Relaxed structures from a DFT study of the Si vacancy at the Si core of the Frank partial of vacancy type in SiC (P63mc)

They can include metastable forms and reference structures, such as a clean host or a free molecule. Learned potentials proposed many of the starting structures, and made any amorphous part.

The defect in the dipole's cell (C360Si359), relaxed in r2SCAN:
719
Lattice="15.9459 -19.0004 0.0069 16.0182 19.0004 0.1043 0 0 12.3107" pbc="T T T"
C 15.935 -9.074 0.031
Si 19.473 -8.435 0.048
C 14.198 -6.488 0.049
C 21.251 -8.999 0.051
C 19.481 -6.547 0.069
Si 15.985 -5.927 0.066
Si 21.235 -5.866 0.073
C 16.037 -4.057 0.101
C 21.253 -4 0.092
C 10.713 -3.707 0.065
Si 17.802 -3.432 0.106
Si 12.554 -3.335 0.1
C 17.887 -1.559 0.144
Si 21.36 -0.899 0.145
C 21.17 0.904 0.097
C 8.991 2.861 0.119
C 19.47 3.44 0.132
Si 21.226 3.991 0.11
Si 16.036 4.057 0.147
C 10.689 5.601 0.114
Si 7.116 5.743 0.066
C 16.011 5.931 0.119
C 21.264 5.86 0.091
Si 12.459 6.371 0.116
Si 17.77 6.574 0.11
C 7.125 7.65 0.064
C 12.468 8.25 0.095
C 17.768 8.467 0.088
Si 10.659 8.676 0.086
Si 15.991 9.078 0.089
C 10.662 10.558 0.066
C 12.698 -1.51 0.182
Si 10.987 -0.871 0.233
Si 16.146 -0.932 0.156
C 16.141 0.934 0.19
Si 14.402 1.55 0.205
Si 19.51 1.58 0.197
C 14.298 3.409 0.159
Si 10.737 3.742 0.152
C 11.05 0.917 0.292
Si 9.229 1.022 0.397
Si 6.356 0.232 1.221
C 4.49 -0.356 1.345
C 8 -3.315 1.405
C 2.625 -2.9 1.447
Si 4.456 -2.304 1.418
Si 0.783 0.324 1.43
C 25.087 0.517 1.433
C 16.776 -16.753 1.473
C 18.613 -14.202 1.52
C 13.222 -14.042 1.505
Si 15.024 -13.489 1.516
Si 20.404 -13.52 1.547
C 15.036 -11.572 1.544
C 9.719 -11.112 1.52
Si 13.28 -10.824 1.537
C 7.943 -8.387 1.502
Si 11.513 -8.147 1.539
C 6.165 -5.672 1.477
Si 7.97 -5.222 1.462
C 30.88 -0.306 1.547
Si 27.138 0.554 1.519
C 6.348 2.284 1.478
Si 2.66 2.877 1.47
C 20.399 -11.591 1.574
Si 18.606 -10.997 1.561
C 18.597 -9.098 1.58
C 13.264 -8.932 1.556
C 23.923 -8.752 1.601
Si 16.83 -8.455 1.576
Si 22.117 -8.309 1.595
C 16.847 -6.566 1.601
C 22.118 -6.44 1.608
C 11.521 -6.265 1.556
Si 18.614 -5.933 1.611
Si 13.342 -5.831 1.59
Si 23.865 -5.715 1.601
C 18.656 -4.059 1.638
C 13.403 -3.982 1.635
C 23.846 -3.894 1.598
Si 15.189 -3.416 1.645
Si 20.408 -3.392 1.642
Si 9.82 -3.01 1.607
Si 25.496 -2.976 1.594
C 29.102 -2.933 1.575
Si 24.194 -1.12 1.563
C 27.34 2.52 1.576
Si 29.176 3.025 1.584
Si 8.039 3.304 1.631
C 22.067 3.43 1.638
Si 23.849 3.731 1.57
C 8.028 5.214 1.617
C 23.914 5.608 1.597
Si 25.735 5.985 1.603
Si 9.777 6.093 1.645
Si 20.416 6.504 1.64
C 9.796 7.977 1.627
Si 7.981 8.37 1.605
C 15.123 8.422 1.632
C 20.417 8.39 1.621
Si 23.988 8.721 1.611
Si 13.329 8.938 1.63
Si 18.655 9.077 1.623
C 13.318 10.839 1.609
C 18.641 10.977 1.606
Si 11.509 11.293 1.603
Si 22.201 11.417 1.602
Si 16.857 11.633 1.604
C 11.494 13.209 1.592
C 16.839 13.557 1.586
Si 13.213 14.084 1.586
Si 18.637 14.175 1.578
Si 14.965 16.753 1.561
C 15.287 -1.552 1.691
C 20.517 -1.528 1.682
Si 13.559 -0.915 1.719
Si 18.756 -0.925 1.686
C 18.734 0.938 1.745
Si 16.987 1.564 1.731
C 11.684 3.319 1.703
C 16.903 3.441 1.689
Si 13.415 3.988 1.693
Si 18.646 4.061 1.683
C 13.373 5.839 1.66
C 18.64 5.936 1.653
Si 15.127 6.535 1.654
C 9.954 -1.18 1.801
C 13.578 0.926 1.753
Si 11.837 1.505 1.805
C 8.768 -0.069 2.044
C 7.283 -0.558 2.608
Si 7.181 -2.508 2.899
Si 3.563 0.306 2.918
C 14.031 -16.691 3.012
Si 15.868 -16.097 3.017
C 15.908 -14.173 3.049
Si 12.371 -13.305 3.048
Si 8.845 -7.848 3.04
C 8.833 -5.948 3.018
Si 5.312 -4.945 3.008
C 5.345 -3.001 2.968
C 1.712 -0.324 2.957
Si 24.558 1.263 3.038
C 3.583 2.237 3
Si 5.402 2.907 3.026
Si 17.709 -13.556 3.063
C 17.714 -11.638 3.093
C 12.373 -11.391 3.071
Si 15.94 -10.969 3.087
Si 21.263 -10.887 3.121
Si 10.629 -10.572 3.06
C 15.935 -9.074 3.108
C 21.251 -8.999 3.129
C 10.598 -8.68 3.07
Si 14.179 -8.365 3.1
Si 19.473 -8.435 3.125
Si 24.797 -8.046 3.141
C 14.199 -6.488 3.126
C 19.483 -6.548 3.147
C 24.798 -6.175 3.14
Si 15.986 -5.927 3.143
Si 10.662 -5.57 3.094
Si 26.518 -5.275 3.137
C 10.712 -3.707 3.143
Si 22.998 -3.33 3.145
C 26.49 -3.343 3.131
Si 28.15 -2.34 3.11
C 23.185 -1.45 3.131
C 28.035 -0.266 3.06
Si 29.952 0.358 3.082
C 24.651 3.065 3.13
Si 26.534 3.316 3.13
C 5.38 4.869 3.079
C 26.581 5.232 3.143
Si 7.116 5.743 3.143
Si 23.068 6.319 3.143
C 7.125 7.65 3.142
C 23.075 8.198 3.147
C 10.662 10.559 3.144
C 21.303 10.848 3.143
C 15.973 10.982 3.147
Si 14.173 11.55 3.144
Si 19.537 11.588 3.141
C 14.145 13.493 3.127
C 19.527 13.509 3.121
Si 15.926 14.188 3.121
C 15.898 16.118 3.101
Si 17.724 16.751 3.087
Si 21.237 -5.867 3.15
C 16.038 -4.057 3.177
C 21.26 -4.003 3.169
Si 17.804 -3.432 3.181
Si 12.553 -3.336 3.178
C 17.889 -1.559 3.215
Si 16.148 -0.934 3.229
Si 21.427 -0.86 3.2
Si 19.688 1.563 3.245
C 8.991 2.861 3.196
C 14.301 3.409 3.236
C 19.503 3.424 3.22
Si 10.737 3.742 3.229
Si 21.26 3.949 3.211
Si 16.04 4.056 3.224
C 10.689 5.601 3.192
C 21.278 5.836 3.179
C 16.012 5.93 3.196
Si 12.458 6.372 3.194
Si 17.772 6.572 3.189
C 12.468 8.25 3.173
C 17.768 8.465 3.166
Si 10.659 8.677 3.164
Si 21.32 8.955 3.155
Si 15.991 9.078 3.167
C 12.697 -1.511 3.259
Si 10.986 -0.871 3.31
C 16.143 0.93 3.26
Si 14.405 1.549 3.279
C 11.049 0.917 3.369
C 21.458 0.939 3.384
Si 9.228 1.022 3.474
Si 6.355 0.232 4.299
C 4.49 -0.356 4.423
C 16.777 -16.753 4.55
Si 7.97 -5.221 4.539
C 8 -3.315 4.483
C 2.625 -2.9 4.524
Si 4.455 -2.304 4.496
Si 0.784 0.325 4.507
C 25.3 0.437 4.523
Si 2.661 2.878 4.548
C 18.614 -14.201 4.598
C 13.228 -14.037 4.582
Si 15.028 -13.486 4.592
Si 20.404 -13.52 4.625
C 15.038 -11.569 4.62
C 9.729 -11.097 4.599
Si 18.606 -10.997 4.639
Si 13.282 -10.822 4.614
C 13.264 -8.931 4.63
C 7.944 -8.385 4.579
Si 11.513 -8.147 4.615
C 11.521 -6.265 4.632
C 6.165 -5.671 4.554
Si 24.238 -1.126 4.65
C 30.884 -0.305 4.623
Si 27.213 0.527 4.603
C 6.347 2.284 4.556
Si 14.968 16.754 4.638
C 20.399 -11.59 4.651
C 18.597 -9.097 4.657
C 23.924 -8.752 4.679
Si 16.83 -8.455 4.653
Si 22.117 -8.309 4.673
C 16.847 -6.566 4.679
C 22.118 -6.441 4.687
Si 18.614 -5.933 4.688
Si 13.342 -5.831 4.667
Si 23.866 -5.719 4.683
C 18.655 -4.06 4.713
C 13.403 -3.982 4.712
C 23.849 -3.901 4.684
Si 15.189 -3.416 4.721
Si 20.407 -3.393 4.71
Si 9.82 -3.01 4.685
Si 25.503 -2.992 4.679
C 29.106 -2.934 4.652
C 20.519 -1.532 4.735
Si 18.763 -0.927 4.749
C 27.363 2.521 4.656
Si 29.186 3.03 4.662
Si 8.039 3.304 4.709
Si 23.863 3.812 4.694
C 8.028 5.214 4.695
C 23.931 5.652 4.677
C 13.373 5.839 4.737
C 18.643 5.93 4.728
Si 25.748 6.006 4.69
Si 9.777 6.093 4.722
Si 15.126 6.535 4.731
Si 20.416 6.504 4.714
C 9.796 7.977 4.705
Si 7.981 8.37 4.683
C 15.123 8.422 4.709
C 20.418 8.39 4.696
Si 23.991 8.724 4.687
Si 13.329 8.938 4.707
Si 18.655 9.078 4.7
C 13.318 10.839 4.686
C 18.641 10.978 4.683
Si 11.509 11.294 4.681
Si 22.201 11.418 4.679
Si 16.857 11.634 4.682
C 11.494 13.21 4.67
C 16.839 13.557 4.663
Si 13.214 14.084 4.663
Si 18.637 14.175 4.655
C 15.287 -1.553 4.765
Si 13.56 -0.916 4.794
C 13.579 0.926 4.826
C 18.762 0.937 4.779
Si 17.004 1.562 4.781
C 11.684 3.319 4.78
C 16.907 3.438 4.762
C 22.095 3.365 4.78
Si 13.415 3.987 4.769
Si 18.653 4.051 4.755
C 9.954 -1.18 4.878
Si 11.837 1.504 4.881
Si 22.197 1.518 4.957
C 8.767 -0.069 5.122
C 7.283 -0.558 5.686
C 5.345 -3 6.045
Si 7.181 -2.508 5.977
C 1.713 -0.323 6.036
Si 3.563 0.306 5.996
Si 24.475 1.281 5.984
C 14.038 -16.69 6.091
Si 15.871 -16.096 6.096
C 15.91 -14.171 6.126
Si 17.71 -13.555 6.14
Si 12.381 -13.291 6.127
Si 10.636 -10.565 6.14
C 10.599 -8.675 6.148
Si 8.846 -7.846 6.117
C 8.833 -5.947 6.096
Si 5.312 -4.944 6.085
C 28.071 -0.271 6.147
C 3.583 2.237 6.078
Si 5.402 2.907 6.104
C 17.715 -11.637 6.171
C 12.383 -11.38 6.15
Si 15.941 -10.968 6.165
Si 21.263 -10.888 6.199
C 15.935 -9.073 6.185
C 21.251 -8.999 6.207
Si 14.178 -8.365 6.177
Si 19.473 -8.435 6.203
Si 24.798 -8.047 6.221
C 14.198 -6.487 6.203
C 19.482 -6.547 6.224
C 24.801 -6.177 6.221
Si 15.985 -5.927 6.22
Si 21.236 -5.865 6.227
Si 10.663 -5.57 6.171
Si 26.521 -5.276 6.218
C 21.256 -3.999 6.245
C 10.713 -3.707 6.22
Si 22.993 -3.32 6.22
C 26.498 -3.345 6.215
Si 28.159 -2.34 6.191
C 23.164 -1.423 6.203
Si 29.963 0.357 6.167
C 24.711 3.104 6.197
Si 26.546 3.335 6.207
C 5.38 4.869 6.157
C 26.604 5.255 6.22
Si 7.116 5.743 6.221
Si 23.07 6.337 6.224
C 7.125 7.65 6.22
C 23.075 8.21 6.226
C 17.768 8.465 6.242
Si 10.659 8.676 6.241
Si 21.319 8.96 6.231
Si 15.991 9.078 6.243
C 10.662 10.558 6.222
C 21.303 10.851 6.22
C 15.973 10.982 6.225
Si 14.173 11.55 6.222
Si 19.537 11.59 6.218
C 14.145 13.494 6.205
C 19.527 13.51 6.198
Si 15.926 14.188 6.199
C 15.899 16.119 6.18
Si 17.724 16.752 6.166
C 16.038 -4.057 6.254
Si 17.804 -3.432 6.255
Si 12.554 -3.335 6.255
C 17.89 -1.558 6.286
C 12.698 -1.511 6.335
Si 16.149 -0.933 6.302
Si 21.365 -0.906 6.293
C 16.152 0.932 6.324
Si 14.408 1.549 6.349
C 8.99 2.861 6.274
C 14.3 3.409 6.31
C 19.497 3.425 6.304
Si 10.736 3.742 6.306
Si 21.249 3.997 6.298
Si 16.039 4.055 6.297
C 10.689 5.601 6.269
C 16.012 5.929 6.272
C 21.274 5.859 6.26
Si 12.458 6.372 6.271
Si 17.771 6.571 6.262
C 12.468 8.25 6.25
Si 10.986 -0.871 6.387
C 11.049 0.917 6.445
Si 19.562 1.552 6.355
C 21.295 0.92 6.454
Si 9.228 1.022 6.551
Si 6.355 0.232 7.377
C 4.489 -0.356 7.502
C 16.778 -16.752 7.629
C 6.165 -5.67 7.631
Si 7.971 -5.221 7.617
C 8 -3.314 7.561
C 2.624 -2.899 7.603
Si 4.455 -2.304 7.574
Si 0.785 0.325 7.587
C 25.267 0.459 7.55
C 6.347 2.284 7.634
Si 2.661 2.878 7.626
C 18.614 -14.201 7.676
C 13.231 -14.034 7.66
Si 15.03 -13.486 7.671
Si 20.404 -13.52 7.703
C 15.04 -11.568 7.698
C 20.399 -11.59 7.729
C 9.73 -11.092 7.676
Si 18.606 -10.997 7.717
Si 13.285 -10.819 7.693
C 18.597 -9.097 7.735
C 13.265 -8.928 7.71
Si 16.829 -8.456 7.731
C 7.944 -8.381 7.657
Si 11.514 -8.144 7.694
C 11.521 -6.263 7.711
Si 13.342 -5.83 7.745
C 29.108 -2.935 7.733
Si 24.232 -1.105 7.714
C 30.889 -0.305 7.706
Si 27.187 0.534 7.662
C 27.367 2.525 7.731
Si 29.186 3.03 7.739
Si 23.878 3.809 7.745
C 11.495 13.209 7.75
C 16.838 13.558 7.741
Si 13.215 14.085 7.742
Si 18.637 14.176 7.733
Si 14.969 16.755 7.718
C 23.923 -8.752 7.757
Si 22.117 -8.309 7.751
C 16.845 -6.567 7.757
C 22.117 -6.44 7.764
Si 18.611 -5.935 7.766
Si 23.865 -5.715 7.759
C 18.65 -4.063 7.791
C 13.403 -3.981 7.789
C 23.846 -3.894 7.758
Si 15.189 -3.416 7.798
Si 20.4 -3.403 7.792
Si 9.821 -3.01 7.763
Si 25.498 -2.981 7.754
C 15.288 -1.552 7.84
C 20.498 -1.544 7.828
Si 18.74 -0.934 7.835
Si 8.039 3.304 7.786
C 16.897 3.44 7.841
C 22.095 3.368 7.837
Si 13.413 3.987 7.844
Si 18.641 4.059 7.833
C 8.028 5.214 7.773
C 23.932 5.655 7.751
C 13.372 5.839 7.813
C 18.639 5.936 7.806
Si 25.753 6.011 7.762
Si 9.777 6.093 7.8
Si 15.125 6.535 7.806
Si 20.41 6.518 7.791
C 9.796 7.977 7.783
Si 7.981 8.369 7.761
C 15.123 8.422 7.786
C 20.415 8.399 7.774
Si 23.993 8.73 7.766
Si 13.329 8.938 7.785
Si 18.653 9.082 7.777
C 13.318 10.839 7.764
C 18.639 10.981 7.761
Si 11.509 11.293 7.759
Si 22.201 11.42 7.757
Si 16.856 11.635 7.76
Si 13.56 -0.915 7.87
C 13.579 0.926 7.898
C 18.704 0.931 7.884
Si 16.968 1.563 7.871
C 11.682 3.319 7.856
C 9.955 -1.18 7.956
Si 11.837 1.505 7.956
Si 22.172 1.522 8.013
C 8.769 -0.069 8.199
C 7.284 -0.558 8.764
Si 24.471 1.279 9.022
C 5.345 -3 9.123
Si 7.182 -2.508 9.054
C 1.711 -0.324 9.116
Si 3.563 0.306 9.075
C 14.036 -16.69 9.169
Si 15.869 -16.097 9.174
C 15.91 -14.172 9.205
Si 17.71 -13.556 9.219
Si 12.379 -13.293 9.203
C 17.715 -11.637 9.249
C 12.382 -11.381 9.227
Si 15.941 -10.968 9.243
Si 10.636 -10.564 9.217
C 10.6 -8.674 9.227
Si 8.846 -7.846 9.197
C 8.833 -5.946 9.175
Si 5.312 -4.944 9.163
C 28.05 -0.268 9.221
Si 29.952 0.357 9.243
C 3.582 2.237 9.156
Si 5.402 2.907 9.182
C 5.38 4.869 9.235
Si 17.724 16.752 9.245
Si 21.263 -10.887 9.277
C 15.935 -9.073 9.264
C 21.251 -8.999 9.284
Si 14.178 -8.364 9.257
Si 19.472 -8.435 9.281
Si 24.797 -8.046 9.298
C 14.197 -6.487 9.282
C 19.481 -6.547 9.302
C 24.799 -6.174 9.297
Si 15.984 -5.928 9.299
Si 21.235 -5.868 9.306
Si 10.663 -5.57 9.25
Si 26.519 -5.274 9.295
C 16.034 -4.058 9.332
C 21.254 -4.002 9.324
C 10.713 -3.706 9.298
Si 17.799 -3.435 9.336
Si 12.555 -3.335 9.333
Si 22.99 -3.319 9.295
C 26.492 -3.342 9.291
Si 28.153 -2.336 9.267
C 23.157 -1.422 9.276
C 24.697 3.099 9.264
Si 26.54 3.33 9.277
C 26.599 5.252 9.296
C 10.689 5.601 9.347
Si 7.116 5.743 9.299
C 16.008 5.932 9.349
C 21.271 5.864 9.329
Si 23.07 6.339 9.296
Si 12.459 6.371 9.349
Si 17.766 6.576 9.339
C 7.125 7.65 9.297
C 23.074 8.212 9.303
C 12.468 8.25 9.328
C 17.766 8.469 9.32
Si 10.659 8.676 9.319
Si 21.318 8.963 9.309
Si 15.99 9.079 9.321
C 10.662 10.558 9.3
C 21.303 10.853 9.298
C 15.972 10.983 9.302
Si 14.172 11.551 9.3
Si 19.536 11.59 9.296
C 14.145 13.494 9.284
C 19.527 13.51 9.276
Si 15.926 14.189 9.278
C 15.898 16.119 9.26
C 17.879 -1.563 9.371
C 12.7 -1.509 9.413
Si 16.14 -0.933 9.383
Si 21.36 -0.91 9.374
C 16.126 0.931 9.408
Si 14.393 1.55 9.43
Si 19.538 1.557 9.434
C 8.991 2.861 9.352
C 14.293 3.409 9.388
C 19.49 3.429 9.375
Si 10.737 3.742 9.384
Si 21.243 4.005 9.359
Si 16.03 4.058 9.375
Si 10.988 -0.871 9.465
C 11.052 0.917 9.523
C 21.276 0.92 9.497
Si 9.23 1.022 9.629
Si 6.356 0.232 10.455
C 8 -3.315 10.638
C 4.49 -0.356 10.579
C 25.238 0.464 10.627
C 16.775 -16.753 10.707
C 13.228 -14.037 10.738
Si 15.027 -13.487 10.748
C 7.943 -8.385 10.736
C 6.165 -5.671 10.71
Si 7.971 -5.221 10.695
C 2.625 -2.9 10.68
Si 4.456 -2.304 10.652
Si 0.78 0.325 10.666
Si 27.163 0.536 10.735
C 6.348 2.284 10.712
Si 2.66 2.877 10.704
C 18.613 -14.201 10.754
Si 20.403 -13.52 10.781
C 15.038 -11.57 10.776
C 20.399 -11.59 10.807
C 9.729 -11.095 10.752
Si 18.605 -10.997 10.795
Si 13.283 -10.821 10.771
C 18.597 -9.097 10.813
C 13.265 -8.93 10.789
C 23.923 -8.752 10.834
Si 16.829 -8.456 10.809
Si 22.117 -8.309 10.829
Si 11.513 -8.146 10.773
C 16.845 -6.568 10.834
C 22.117 -6.44 10.842
C 11.521 -6.264 10.79
Si 18.61 -5.936 10.844
Si 13.342 -5.83 10.823
Si 23.864 -5.715 10.835
C 23.843 -3.894 10.834
Si 9.821 -3.01 10.84
Si 25.494 -2.982 10.83
C 29.103 -2.931 10.811
Si 24.224 -1.109 10.788
C 30.875 -0.305 10.786
C 27.359 2.522 10.806
Si 29.18 3.028 10.814
Si 23.87 3.814 10.81
C 23.93 5.656 10.824
Si 25.749 6.008 10.837
Si 7.981 8.369 10.838
Si 23.991 8.725 10.845
C 13.318 10.839 10.842
C 18.639 10.98 10.839
Si 11.509 11.293 10.837
Si 22.201 11.419 10.836
Si 16.856 11.635 10.837
C 11.494 13.209 10.826
C 16.839 13.558 10.819
Si 13.213 14.086 10.82
Si 18.637 14.175 10.811
Si 14.964 16.755 10.797
C 18.648 -4.064 10.87
C 13.403 -3.982 10.868
Si 15.189 -3.415 10.878
Si 20.397 -3.405 10.87
C 15.287 -1.551 10.924
C 20.492 -1.546 10.903
Si 18.736 -0.931 10.915
Si 16.951 1.566 10.947
Si 8.04 3.304 10.864
C 11.683 3.319 10.936
C 16.888 3.442 10.915
C 22.085 3.385 10.891
Si 13.414 3.988 10.925
Si 18.63 4.065 10.904
C 8.028 5.214 10.85
C 13.373 5.839 10.892
C 18.634 5.94 10.879
Si 9.777 6.092 10.878
Si 15.126 6.536 10.887
Si 20.407 6.518 10.865
C 9.796 7.976 10.861
C 15.123 8.423 10.865
C 20.414 8.399 10.851
Si 13.329 8.938 10.863
Si 18.652 9.082 10.855
C 9.956 -1.179 11.034
Si 13.559 -0.915 10.952
C 13.578 0.927 10.985
C 18.68 0.933 10.954
Si 11.837 1.505 11.038
Si 22.153 1.551 11.064
C 8.769 -0.069 11.277
C 7.284 -0.558 11.841
Si 7.182 -2.508 12.132
Si 24.408 1.29 12.083
C 14.027 -16.692 12.247
Si 5.312 -4.945 12.241
C 5.345 -3.001 12.201
C 1.712 -0.324 12.192
Si 3.563 0.306 12.152
C 3.582 2.237 12.234
Si 15.866 -16.098 12.252
C 15.906 -14.174 12.283
Si 17.708 -13.557 12.297
Si 12.374 -13.298 12.28
C 17.713 -11.638 12.327
C 12.378 -11.385 12.305
Si 15.939 -10.969 12.321
Si 10.631 -10.572 12.296
C 10.598 -8.68 12.306
Si 14.178 -8.366 12.335
Si 8.845 -7.848 12.275
C 8.833 -5.948 12.252
Si 10.663 -5.57 12.328
Si 28.143 -2.34 12.346
C 28.005 -0.267 12.306
Si 29.941 0.359 12.326
Si 5.403 2.907 12.259
C 24.689 3.09 12.325
Si 26.528 3.325 12.345
C 5.38 4.869 12.312
C 15.898 16.118 12.336
Si 17.724 16.751 12.321
Si 21.263 -10.888 12.354
Si 24.797 -8.046 12.374
C 24.799 -6.176 12.372
Si 26.518 -5.276 12.371
Si 22.987 -3.319 12.371
C 26.489 -3.346 12.366
C 23.149 -1.421 12.352
C 26.593 5.243 12.372
Si 23.064 6.32 12.377
C 23.074 8.199 12.382
Si 21.319 8.956 12.388
C 21.303 10.848 12.376
C 15.973 10.982 12.38
Si 14.173 11.55 12.377
Si 19.537 11.588 12.374
C 14.144 13.493 12.36
C 19.527 13.509 12.354
Si 15.926 14.188 12.355
